Relaxed structures from a DFT study of N on O's site in a stack of amorphous HfO2 between Ru(0001) electrodes

They can include metastable forms and reference structures, such as a clean host or a free molecule. Learned potentials proposed many of the starting structures, and made any amorphous part.

A periodic cell (Hf43NO85Ru75), relaxed in r2SCAN:
204
Lattice="9.7515 0 0 0.3751 9.7442 0 0.8912 0.2495 27.3937" pbc="T T T"
Ru 9.418 0.453 0.02
Ru 2.266 1.072 0.019
Ru 7.534 2.409 0.025
Ru 2.958 3.596 0
Ru 5.726 4.287 0.013
Ru 9.036 7.512 0.013
Ru 0.365 2.957 0.112
Ru 8.274 4.92 0.061
Ru 3.787 0.624 2.031
Ru 6.4 1.279 2.017
Ru 4.532 3.229 2.03
Ru 2.657 5.199 1.995
Ru 5.272 5.855 2.002
Ru 7.897 6.477 2.036
Ru 0.784 7.116 2.015
Ru 3.421 7.774 1.99
Ru 6.043 8.434 1.993
Ru 8.645 9.071 2.044
Ru 1.547 9.724 2.035
Ru 9.027 1.924 2.114
Ru 1.901 2.576 2.137
Ru 7.16 3.87 2.145
Ru 9.788 4.537 2.119
Ru 9.405 0.407 4.2
Ru 2.292 1.061 4.2
Ru 4.909 1.716 4.189
Ru 7.516 2.358 4.209
Ru 0.4 3.024 4.232
Ru 3.031 3.703 4.191
Ru 5.639 4.355 4.167
Ru 8.277 4.991 4.192
Ru 1.167 5.641 4.195
Ru 3.787 6.284 4.171
Ru 6.393 6.94 4.186
Ru 9.041 7.586 4.175
Ru 1.919 8.231 4.178
Ru 4.538 8.879 4.184
Ru 7.149 9.525 4.186
Ru 9.009 1.938 6.311
Ru 1.897 2.611 6.334
Ru 4.531 3.255 6.285
Ru 7.146 3.909 6.345
Ru 9.759 4.56 6.344
Ru 2.658 5.24 6.302
Ru 5.269 5.86 6.344
Ru 7.908 6.505 6.273
Ru 0.765 7.188 6.305
Ru 3.395 7.803 6.34
Ru 6.003 8.48 6.341
Ru 1.519 9.768 6.348
Ru 3.766 0.652 6.363
Ru 6.392 1.32 6.369
Ru 8.642 9.107 6.377
Ru 9.396 0.452 8.387
Ru 4.907 1.822 8.388
Ru 7.532 2.431 8.407
Ru 2.997 3.749 8.361
Ru 5.643 4.333 8.379
Ru 8.226 5.01 8.373
Ru 1.154 5.65 8.419
Ru 6.446 7.001 8.38
Ru 9.02 7.553 8.393
Ru 1.89 8.228 8.379
Ru 4.499 8.903 8.418
Ru 2.3 1.092 8.467
Ru 10.13 3.054 8.502
Ru 3.815 6.3 8.496
Ru 7.088 9.616 8.456
N 1.558 4.237 9.767
O 7.622 7.057 10.176
O 9.241 2.324 10.482
O 6.546 0.216 10.587
O 2.403 1.456 10.6
O 3.784 5.906 10.779
Hf 2.233 7.196 10.934
Hf 5.9 6.078 10.996
Hf 3.039 3.361 11.148
Hf 9.468 4.333 11.141
Hf 4.537 0.144 11.212
O 7.334 4.689 11.521
Hf 8.065 8.588 11.489
O 9.998 9.102 11.511
O 10.327 6.187 11.573
Hf 0.685 1.185 11.689
O 4.633 2.113 11.673
O 3.103 8.864 11.673
O 5.851 8.004 11.838
O 1.223 3.264 12.179
O 3.597 3.999 12.983
O 8.15 6.979 13.009
O 5.503 5.815 13.065
O 2.338 6.993 13.173
O 9.218 4.54 13.251
O 4.456 0.193 13.386
O 9.19 1.661 13.392
O 7.61 9.363 13.428
O 1.973 1.243 13.476
Hf 7.236 4.683 13.607
Hf 10.097 6.492 13.671
Hf 4.622 2.343 13.795
Hf 2.91 9.004 13.78
O 6.467 2.914 13.864
Hf 6.306 7.771 13.909
Hf 3.631 5.684 14.308
Hf 0.805 2.892 14.358
O 10.471 8.578 14.411
O 1.617 4.92 14.524
O 4.382 7.669 14.589
Hf 8.47 0.439 14.826
O 6.929 6.068 15.107
O 4.433 4.148 15.308
O 9.091 3.798 15.6
O 4.391 1.526 15.69
O 9.609 6.483 15.771
O 2.789 9.329 15.804
O 6.494 8.533 15.867
O 10.027 1.302 15.967
O 7.42 1.452 16.232
O 1.997 3.016 16.18
O 2.599 6.62 16.162
Hf 1.182 8.222 16.502
O 8.901 8.78 16.513
Hf 4.741 9.366 16.472
Hf 1.222 4.99 16.625
Hf 7.676 6.962 16.754
Hf 4.071 3.118 16.979
Hf 8.036 3.247 17.177
O 5.37 6.359 17.632
Hf 1.086 1.798 17.794
O 5.973 3.458 17.766
O 3.071 4.662 17.824
O 7.927 5.252 17.873
O 5.564 0.547 17.983
Hf 7.905 9.897 17.969
O 10.05 3.767 18.055
O 1.006 6.532 18.069
O 3.919 8.622 18.093
O 3.094 1.688 18.235
O 1.134 9.497 18.178
Hf 3.361 6.675 18.332
O 8.562 1.84 18.533
O 7.523 7.986 18.524
Hf 6.068 5.12 19
Hf 4.406 0.73 19.666
Hf 9.669 5.418 19.724
O 4.357 5.977 20.022
O 2.479 7.498 20.009
O 8.66 9.66 20.08
O 7.4 6.05 20.24
Hf 1.072 8.925 20.216
O 1.623 4.773 20.339
O 10.452 1.483 20.417
O 8.504 3.854 20.385
O 5.6 8.697 20.392
O 9.565 7.346 20.463
O 6.198 1.399 20.644
O 5.651 4.014 20.689
Hf 7.509 8.012 20.712
Hf 8.386 1.914 20.834
O 3.261 9.667 20.774
O 3.653 2.405 20.87
Hf 3.309 4.501 21.294
Hf 4.064 7.72 21.35
Hf 7.08 4.969 22.003
Hf 2.05 1.386 22.053
Hf 5.368 2.377 22.243
O 5.953 6.808 22.163
O 1.288 9.222 22.23
O 3.011 6.193 22.408
O 7.345 2.969 22.49
O 8.923 5.607 22.503
O 2.065 3.393 22.686
O 7.746 8.556 22.739
O 8.94 1.251 22.77
O 4.792 4.196 22.947
O 4.014 1.114 22.997
O 4.119 8.307 23.338
Hf 9.464 9.078 23.579
O 6.971 5.319 24.108
O 10.391 7.365 24.066
Hf 6.202 7.452 24.116
O 1.747 1.255 24.152
Hf 2.668 6.877 24.268
Hf 8.021 2.192 24.407
O 6.013 2.346 24.488
O 9.39 3.646 24.484
Hf 9.151 5.766 24.457
Hf 1.674 3.234 24.676
Hf 3.932 9.947 24.738
Hf 5.349 4.284 24.96
O 4.612 6.299 25.035
O 1.619 5.318 25.053
O 8.477 0.379 25.195
O 7.952 7.367 25.184
O 5.704 9.088 25.238
O 3.563 3.487 25.33
O 2.625 8.566 25.362
Ru 5.837 1.99 27.34
Ru 1.972 5.778 27.317
Ru 4.677 6.455 27.28
Ru 7.387 7.136 27.291
Ru 5.468 9.123 27.316
Ru 8.12 9.806 27.31
Ru 2.786 8.479 27.378

A periodic cell (Hf43NO85Ru75), relaxed in r2SCAN:
204
Lattice="9.7515 0 0 0.3751 9.7442 0 0.8912 0.2495 27.3937" pbc="T T T"
Ru 9.428 0.44 0.007
Ru 2.274 1.065 0.008
Ru 7.539 2.404 0.018
Ru 5.737 4.284 0.002
Ru 9.043 7.508 0.005
Ru 0.374 2.948 0.104
Ru 8.275 4.917 0.055
Ru 3.794 0.62 2.02
Ru 6.405 1.267 2.006
Ru 4.545 3.22 2.016
Ru 2.669 5.198 1.984
Ru 5.279 5.849 1.99
Ru 7.9 6.471 2.029
Ru 0.797 7.112 2.006
Ru 3.428 7.767 1.978
Ru 6.05 8.426 1.98
Ru 8.653 9.072 2.03
Ru 1.556 9.72 2.027
Ru 9.041 1.912 2.107
Ru 1.91 2.563 2.126
Ru 7.167 3.862 2.133
Ru 9.798 4.528 2.093
Ru 9.047 7.583 4.145
Ru 9.411 0.403 4.199
Ru 2.297 1.06 4.205
Ru 4.922 1.706 4.177
Ru 7.528 2.343 4.184
Ru 0.412 3.015 4.205
Ru 3.04 3.696 4.153
Ru 5.647 4.349 4.161
Ru 8.294 4.989 4.176
Ru 1.184 5.632 4.175
Ru 3.793 6.277 4.172
Ru 6.399 6.93 4.177
Ru 1.924 8.217 4.183
Ru 4.545 8.871 4.176
Ru 7.157 9.516 4.174
Ru 6.399 1.296 6.341
Ru 9.036 1.95 6.338
Ru 1.904 2.617 6.349
Ru 4.535 3.251 6.262
Ru 7.14 3.893 6.32
Ru 9.788 4.547 6.271
Ru 2.658 5.214 6.311
Ru 5.28 5.85 6.336
Ru 7.903 6.509 6.267
Ru 0.771 7.164 6.333
Ru 3.41 7.798 6.326
Ru 6.006 8.466 6.341
Ru 1.529 9.76 6.335
Ru 3.777 0.643 6.354
Ru 8.647 9.105 6.355
Ru 3.081 3.712 8.346
Ru 8.161 5.024 8.326
Ru 9.407 0.447 8.376
Ru 4.913 1.807 8.371
Ru 7.494 2.386 8.384
Ru 0.409 2.967 8.441
Ru 5.662 4.326 8.382
Ru 1.263 5.767 8.376
Ru 6.451 6.996 8.39
Ru 8.997 7.587 8.372
Ru 1.908 8.25 8.384
Ru 4.5 8.897 8.413
Ru 2.304 1.139 8.479
Ru 3.776 6.246 8.515
Ru 7.091 9.601 8.454
N 9.781 4.688 9.349
O 7.587 7.046 10.225
O 9.124 2.269 10.537
O 6.511 0.207 10.583
O 2.429 1.418 10.621
O 3.731 5.923 10.825
Hf 5.835 6.104 11.016
Hf 2.152 7.182 10.968
Hf 3.094 3.318 11.101
Hf 4.485 0.134 11.187
Hf 9.211 4.216 11.281
Hf 8.033 8.596 11.499
O 9.985 9.082 11.535
O 7.18 4.645 11.612
O 10.295 6.087 11.611
Hf 0.672 1.184 11.675
O 4.631 2.119 11.668
O 3.058 8.856 11.69
O 5.799 8.023 11.85
O 1.209 3.307 12.014
O 3.571 3.993 12.968
O 8.096 6.983 13.026
O 5.437 5.858 13.105
O 2.287 7.008 13.196
O 4.417 0.202 13.385
O 9.184 1.682 13.388
O 9.124 4.533 13.353
O 7.583 9.382 13.433
O 1.96 1.288 13.471
Hf 7.126 4.698 13.691
Hf 10.045 6.481 13.671
Hf 4.569 2.338 13.804
Hf 2.872 9.016 13.788
O 6.419 2.903 13.913
Hf 6.259 7.807 13.923
Hf 3.584 5.694 14.309
Hf 0.79 2.888 14.389
O 10.432 8.594 14.421
O 1.58 4.911 14.522
O 4.337 7.698 14.614
Hf 8.449 0.454 14.831
O 6.865 6.098 15.147
O 4.397 4.161 15.309
O 4.35 1.534 15.699
O 9.111 3.805 15.671
O 9.574 6.494 15.784
O 2.749 9.346 15.814
O 6.469 8.563 15.876
O 10.015 1.319 15.952
O 7.413 1.473 16.249
O 1.979 3.024 16.197
O 2.561 6.62 16.165
Hf 1.152 8.226 16.505
O 8.875 8.801 16.521
Hf 4.704 9.372 16.481
Hf 1.18 4.994 16.64
Hf 7.652 6.983 16.771
Hf 4.051 3.131 16.988
Hf 8.023 3.261 17.219
O 5.343 6.376 17.639
Hf 1.071 1.804 17.806
O 5.952 3.472 17.772
O 3.053 4.668 17.837
O 7.907 5.27 17.88
Hf 7.501 0.168 17.977
O 5.535 0.563 17.985
O 10.044 3.773 18.095
O 0.982 6.535 18.083
O 3.889 8.628 18.101
O 3.073 1.698 18.245
O 1.112 9.506 18.181
Hf 3.33 6.68 18.34
O 8.553 1.838 18.546
O 7.495 8.003 18.534
Hf 6.045 5.137 19.002
Hf 4.388 0.74 19.674
Hf 9.657 5.421 19.757
O 4.338 5.992 20.027
O 2.454 7.503 20.02
O 8.643 9.668 20.088
O 7.377 6.06 20.244
Hf 1.052 8.935 20.222
O 10.438 1.494 20.423
O 8.467 3.856 20.373
O 1.613 4.779 20.359
O 5.582 8.709 20.4
O 9.544 7.358 20.472
O 6.186 1.407 20.646
O 5.624 4.022 20.687
Hf 7.49 8.02 20.721
Hf 8.372 1.917 20.841
O 3.242 9.674 20.776
O 3.643 2.406 20.877
Hf 3.309 4.503 21.298
Hf 4.046 7.728 21.353
Hf 7.054 4.972 21.999
Hf 2.039 1.392 22.057
Hf 5.359 2.378 22.25
O 5.94 6.819 22.165
O 1.273 9.232 22.233
O 3.01 6.193 22.412
O 7.335 2.974 22.491
O 8.914 5.597 22.476
O 2.068 3.397 22.693
O 7.732 8.564 22.744
O 8.92 1.246 22.776
O 4.802 4.204 22.947
O 4.006 1.116 23.001
O 4.101 8.311 23.339
Hf 9.453 9.074 23.587
O 10.392 7.354 24.032
O 6.974 5.328 24.102
Hf 6.204 7.46 24.115
O 1.738 1.257 24.154
Hf 2.666 6.874 24.269
Hf 8.018 2.196 24.411
Hf 9.15 5.764 24.432
O 6.011 2.348 24.491
O 9.39 3.649 24.466
Hf 1.672 3.236 24.684
Hf 3.919 9.944 24.738
Hf 5.354 4.291 24.963
O 4.613 6.305 25.032
O 1.613 5.321 25.057
O 8.482 0.383 25.204
O 7.968 7.378 25.164
O 5.702 9.097 25.227
O 3.565 3.502 25.317
O 2.604 8.566 25.36
Ru 5.841 1.982 27.325
Ru 1.976 5.769 27.315
Ru 4.684 6.452 27.27
Ru 7.397 7.132 27.274
Ru 5.475 9.119 27.305
Ru 8.127 9.799 27.301
Ru 3.854 3.841 27.382
Ru 2.792 8.475 27.372

A periodic cell (Hf43NO85Ru75), relaxed in r2SCAN:
204
Lattice="9.7515 0 0 0.3751 9.7442 0 0.8912 0.2495 27.3937" pbc="T T T"
Ru 9.473 0.304 0.036
Ru 2.317 0.943 0.046
Ru 7.575 2.264 0.038
Ru 5.763 4.15 0.008
Ru 9.082 7.377 0.018
Ru 1.94 8.106 0.003
Ru 0.412 2.809 0.116
Ru 8.314 4.785 0.057
Ru 3.838 0.469 2.045
Ru 6.451 1.123 2.027
Ru 4.579 3.081 2.029
Ru 2.71 5.054 1.987
Ru 5.321 5.706 2
Ru 7.947 6.326 2.039
Ru 0.834 6.967 2.028
Ru 3.469 7.624 2.002
Ru 6.093 8.279 1.994
Ru 9.081 1.766 2.124
Ru 1.956 2.424 2.142
Ru 7.215 3.711 2.122
Ru 9.843 4.388 2.112
Ru 8.697 8.916 2.056
Ru 1.59 9.572 2.061
Ru 9.45 0.247 4.221
Ru 2.348 0.898 4.209
Ru 4.97 1.554 4.182
Ru 7.58 2.187 4.212
Ru 0.457 2.862 4.219
Ru 3.084 3.558 4.183
Ru 5.699 4.198 4.161
Ru 8.344 4.829 4.202
Ru 1.238 5.482 4.197
Ru 3.838 6.117 4.182
Ru 6.456 6.771 4.186
Ru 9.095 7.417 4.208
Ru 1.964 8.055 4.209
Ru 4.597 8.709 4.187
Ru 7.204 9.355 4.192
Ru 3.829 0.457 6.348
Ru 1.969 2.421 6.301
Ru 4.591 3.09 6.285
Ru 7.184 3.717 6.299
Ru 9.84 4.391 6.33
Ru 2.708 5.043 6.347
Ru 7.966 6.307 6.332
Ru 3.466 7.63 6.334
Ru 6.458 1.121 6.353
Ru 9.082 1.766 6.357
Ru 5.342 5.681 6.357
Ru 0.836 6.98 6.37
Ru 6.065 8.275 6.357
Ru 8.694 8.926 6.383
Ru 1.571 9.577 6.354
Ru 3.139 3.506 8.306
Ru 4.97 1.638 8.366
Ru 7.518 2.242 8.377
Ru 0.538 2.851 8.351
Ru 5.695 4.149 8.363
Ru 8.336 4.703 8.366
Ru 6.514 6.778 8.424
Ru 9.051 7.378 8.407
Ru 1.977 8.099 8.385
Ru 4.536 8.715 8.429
Ru 7.121 9.419 8.434
Ru 9.439 0.207 8.49
Ru 2.333 0.924 8.451
Ru 1.229 5.463 8.48
Ru 3.844 6.098 8.502
O 1.62 2.132 10.119
O 8.706 3.497 10.24
O 7.668 7.094 10.298
O 6.459 0.269 10.489
N 1.238 5.29 10.518
O 9.189 0.223 10.78
O 3.748 5.907 10.76
Hf 2.097 7.233 10.934
Hf 8.932 5.516 10.988
Hf 2.738 3.833 11.121
Hf 5.695 6.296 11.114
Hf 4.486 0.233 11.231
Hf 9.674 2.094 11.277
Hf 8.116 8.752 11.536
O 4.1 2.173 11.585
O 6.982 4.898 11.632
O 9.895 7.405 11.681
O 3.032 9.039 11.692
O 5.863 8.175 11.856
O 1.228 3.227 12.313
O 3.509 4.265 12.926
O 9.193 4.936 12.962
O 2.247 7.014 13.129
O 5.349 6.081 13.187
O 7.963 7.096 13.154
O 4.497 0.325 13.348
O 9.157 1.802 13.325
O 7.625 9.532 13.385
Hf 4.367 2.486 13.725
O 6.235 3.109 13.722
Hf 7.216 4.807 13.725
Hf 10.024 6.685 13.764
Hf 2.828 9.297 13.771
O 2.253 1.568 13.903
Hf 6.203 7.967 13.941
Hf 0.831 2.973 14.344
Hf 3.575 5.87 14.308
O 10.446 8.787 14.385
O 1.48 5.03 14.588
O 4.248 7.953 14.617
Hf 8.4 0.626 14.825
O 6.752 6.192 15.197
O 8.622 3.931 15.255
O 4.231 4.246 15.294
O 4.372 1.635 15.691
O 9.554 6.642 15.802
O 6.442 8.699 15.881
O 2.677 9.49 15.877
O 9.876 1.589 15.973
O 7.293 1.569 16.207
O 2.588 6.784 16.171
O 1.93 3.151 16.263
Hf 1.125 8.363 16.536
O 8.857 8.962 16.482
Hf 4.652 9.497 16.466
Hf 1.333 5.143 16.669
Hf 7.606 7.099 16.757
Hf 4.029 3.188 16.965
Hf 7.957 3.395 17.047
O 5.941 3.601 17.696
O 5.333 6.539 17.675
Hf 0.998 1.956 17.823
O 3.077 4.813 17.839
Hf 7.455 0.306 17.948
O 9.927 3.957 17.937
O 7.859 5.387 17.858
O 5.493 0.693 17.978
O 1.004 6.697 18.079
O 3.88 8.802 18.156
O 1.071 9.642 18.178
O 3.015 1.828 18.262
Hf 3.354 6.833 18.363
O 8.51 1.985 18.485
O 7.487 8.133 18.517
Hf 6.022 5.223 18.986
Hf 4.329 0.794 19.648
Hf 9.603 5.528 19.696
O 4.308 6.057 20.043
O 2.441 7.585 20.039
O 8.635 9.77 20.068
O 7.355 6.161 20.229
Hf 1.032 9.024 20.207
O 1.555 4.837 20.306
O 10.413 1.593 20.41
O 8.474 3.963 20.376
O 5.546 8.766 20.41
O 9.521 7.446 20.456
O 6.154 1.46 20.619
O 5.638 4.085 20.654
Hf 7.472 8.129 20.696
Hf 8.347 2.013 20.806
O 3.204 9.742 20.788
O 3.608 2.481 20.875
Hf 3.228 4.567 21.291
Hf 4.025 7.785 21.38
Hf 7.044 5.039 21.974
Hf 2.016 1.453 22.064
Hf 5.331 2.435 22.216
O 5.903 6.857 22.178
O 1.239 9.293 22.22
O 2.956 6.248 22.422
O 7.317 3.039 22.454
O 8.897 5.678 22.489
O 8.883 1.293 22.746
O 2.019 3.454 22.7
O 7.719 8.594 22.745
O 4.761 4.251 22.927
O 3.982 1.162 22.99
O 4.083 8.346 23.366
Hf 9.442 9.118 23.573
O 6.955 5.337 24.093
O 10.38 7.41 24.093
Hf 6.184 7.467 24.124
O 1.723 1.284 24.155
Hf 2.651 6.906 24.299
Hf 7.994 2.231 24.36
O 5.99 2.36 24.426
Hf 9.131 5.794 24.429
O 9.363 3.682 24.487
Hf 3.551 0.243 24.741
Hf 1.649 3.257 24.709
Hf 5.333 4.291 24.937
O 4.601 6.3 25.04
O 1.61 5.334 25.068
O 8.47 0.431 25.186
O 7.937 7.366 25.188
O 5.69 9.097 25.249
O 3.562 3.468 25.309
O 2.627 8.595 25.396
Ru 2.016 5.657 27.32
Ru 4.713 6.339 27.28
Ru 7.433 7.009 27.282
Ru 5.506 8.998 27.327
Ru 8.159 9.67 27.321
Ru 5.87 1.856 27.351
Ru 3.889 3.715 27.383

A periodic cell (Hf43NO85Ru75), relaxed in r2SCAN:
204
Lattice="9.7515 0 0 0.3751 9.7442 0 0.8912 0.2495 27.3937" pbc="T T T"
Ru 9.366 0.346 0.013
Ru 2.23 0.986 0.028
Ru 7.482 2.314 0.033
Ru 5.678 4.194 0.016
Ru 8.988 7.417 0.01
Ru 0.32 2.854 0.095
Ru 8.223 4.829 0.051
Ru 3.737 0.524 2.04
Ru 6.356 1.179 2.029
Ru 4.482 3.129 2.034
Ru 2.611 5.101 1.978
Ru 5.225 5.759 2.005
Ru 7.852 6.375 2.035
Ru 0.734 7.019 2.012
Ru 3.373 7.675 1.997
Ru 5.998 8.333 2.002
Ru 1.49 9.627 2.036
Ru 8.976 1.817 2.114
Ru 1.856 2.475 2.124
Ru 7.118 3.763 2.135
Ru 9.737 4.438 2.1
Ru 8.6 8.971 2.051
Ru 9.35 0.299 4.208
Ru 2.242 0.965 4.207
Ru 4.855 1.61 4.197
Ru 7.468 2.245 4.215
Ru 0.349 2.911 4.195
Ru 2.976 3.599 4.171
Ru 5.596 4.252 4.156
Ru 8.242 4.881 4.196
Ru 1.119 5.531 4.171
Ru 3.736 6.178 4.167
Ru 6.338 6.828 4.194
Ru 8.997 7.472 4.194
Ru 1.871 8.12 4.17
Ru 4.486 8.764 4.189
Ru 7.099 9.415 4.193
Ru 8.968 1.824 6.326
Ru 1.844 2.492 6.338
Ru 4.476 3.154 6.284
Ru 7.083 3.798 6.316
Ru 9.729 4.444 6.343
Ru 2.595 5.115 6.257
Ru 7.85 6.389 6.284
Ru 0.727 7.043 6.343
Ru 5.952 8.36 6.347
Ru 1.473 9.647 6.331
Ru 3.711 0.529 6.361
Ru 6.338 1.195 6.363
Ru 5.206 5.747 6.366
Ru 3.345 7.673 6.366
Ru 8.585 8.989 6.372
Ru 2.967 3.579 8.331
Ru 9.358 0.29 8.387
Ru 4.846 1.724 8.369
Ru 7.449 2.31 8.386
Ru 10.016 2.867 8.408
Ru 5.645 4.219 8.389
Ru 8.211 4.877 8.35
Ru 0.972 5.531 8.445
Ru 6.386 6.859 8.401
Ru 8.962 7.432 8.405
Ru 1.843 8.163 8.392
Ru 4.445 8.786 8.428
Ru 2.253 1.021 8.484
Ru 7.033 9.516 8.453
Ru 3.764 6.183 8.608
N 2.39 4.956 9.64
O 7.688 7.145 10.225
O 9.279 2.536 10.438
O 6.519 0.28 10.558
O 2.508 1.474 10.637
O 4.081 6.161 10.897
Hf 2.352 7.176 10.93
Hf 3.135 3.426 11.096
Hf 9.373 4.494 11.117
Hf 6.072 6.167 11.133
Hf 4.524 0.239 11.233
O 9.956 9.326 11.431
Hf 8.071 8.719 11.509
Hf 0.701 1.357 11.623
O 0.626 6.29 11.561
O 4.713 2.22 11.668
O 7.396 4.676 11.657
O 3.126 8.9 11.675
O 5.918 8.101 11.922
O 1.285 3.443 11.975
O 3.646 4.122 12.942
O 8.216 7.058 13.024
O 9.337 4.635 13.24
O 5.627 5.866 13.188
O 2.398 7.061 13.193
O 9.21 1.789 13.344
O 4.413 0.345 13.359
O 1.972 1.405 13.45
O 7.635 9.447 13.462
Hf 10.165 6.574 13.657
Hf 4.629 2.449 13.789
Hf 7.38 4.664 13.789
Hf 2.925 9.117 13.756
O 6.486 2.941 13.898
Hf 6.394 7.805 13.972
Hf 0.817 2.998 14.337
Hf 3.716 5.775 14.279
O 10.516 8.683 14.388
O 1.671 4.995 14.548
O 4.437 7.806 14.583
Hf 8.502 0.56 14.811
O 7.004 6.134 15.186
O 4.437 4.212 15.305
O 8.826 3.839 15.421
O 4.419 1.593 15.689
O 9.69 6.554 15.773
O 2.81 9.441 15.789
O 10.025 1.482 15.935
O 6.553 8.588 15.914
O 7.421 1.499 16.238
O 2.019 3.106 16.175
O 2.686 6.73 16.175
Hf 1.24 8.308 16.496
O 8.967 8.883 16.499
Hf 4.774 9.425 16.452
Hf 1.371 5.099 16.641
Hf 7.797 7.045 16.779
Hf 4.105 3.166 16.978
Hf 8.036 3.323 17.156
O 6.006 3.538 17.744
O 5.378 6.446 17.668
Hf 1.098 1.892 17.788
O 3.118 4.746 17.823
O 7.96 5.331 17.894
Hf 7.546 0.228 17.957
O 5.577 0.622 17.974
O 10.044 3.868 17.955
O 1.051 6.633 18.068
O 3.935 8.729 18.09
O 3.104 1.788 18.244
O 1.173 9.589 18.158
Hf 3.419 6.77 18.348
O 8.605 1.905 18.506
O 7.577 8.06 18.529
Hf 6.094 5.192 19.008
Hf 4.416 0.773 19.655
Hf 9.673 5.491 19.71
O 4.373 6.025 20.045
O 2.509 7.561 20.017
O 8.693 9.727 20.077
Hf 1.099 8.991 20.201
O 1.627 4.811 20.307
O 7.415 6.125 20.253
O 0.724 1.547 20.412
O 8.529 3.914 20.354
O 5.614 8.733 20.387
O 9.589 7.409 20.464
O 6.213 1.433 20.632
O 5.689 4.054 20.666
Hf 7.535 8.087 20.724
Hf 8.412 1.977 20.823
O 3.28 9.719 20.772
O 3.672 2.454 20.871
Hf 3.299 4.543 21.293
Hf 4.082 7.765 21.371
Hf 7.08 5.017 22
Hf 2.074 1.435 22.053
Hf 5.385 2.414 22.233
O 5.959 6.857 22.181
O 1.312 9.268 22.214
O 3.008 6.232 22.409
O 7.368 3.016 22.467
O 8.929 5.641 22.497
O 2.07 3.435 22.689
O 8.953 1.291 22.755
O 7.78 8.589 22.755
O 4.814 4.237 22.926
O 4.028 1.146 22.998
O 4.123 8.332 23.355
Hf 9.507 9.122 23.572
O 1.754 1.278 24.142
O 6.977 5.342 24.105
O 10.395 7.388 24.061
Hf 6.204 7.467 24.138
Hf 2.671 6.891 24.28
Hf 8.032 2.218 24.389
O 6.025 2.363 24.438
Hf 9.153 5.79 24.45
O 9.39 3.677 24.479
Hf 3.558 0.227 24.741
Hf 1.672 3.252 24.693
Hf 5.359 4.291 24.954
O 4.611 6.301 25.037
O 1.613 5.334 25.059
O 8.526 0.415 25.196
O 7.948 7.366 25.218
O 3.572 3.501 25.297
O 5.701 9.099 25.256
O 2.621 8.584 25.359
Ru 1.928 5.695 27.308
Ru 4.636 6.385 27.283
Ru 7.338 7.048 27.297
Ru 5.428 9.035 27.329
Ru 8.067 9.714 27.328
Ru 5.778 1.899 27.356
Ru 3.809 3.754 27.377
Ru 2.747 8.399 27.375
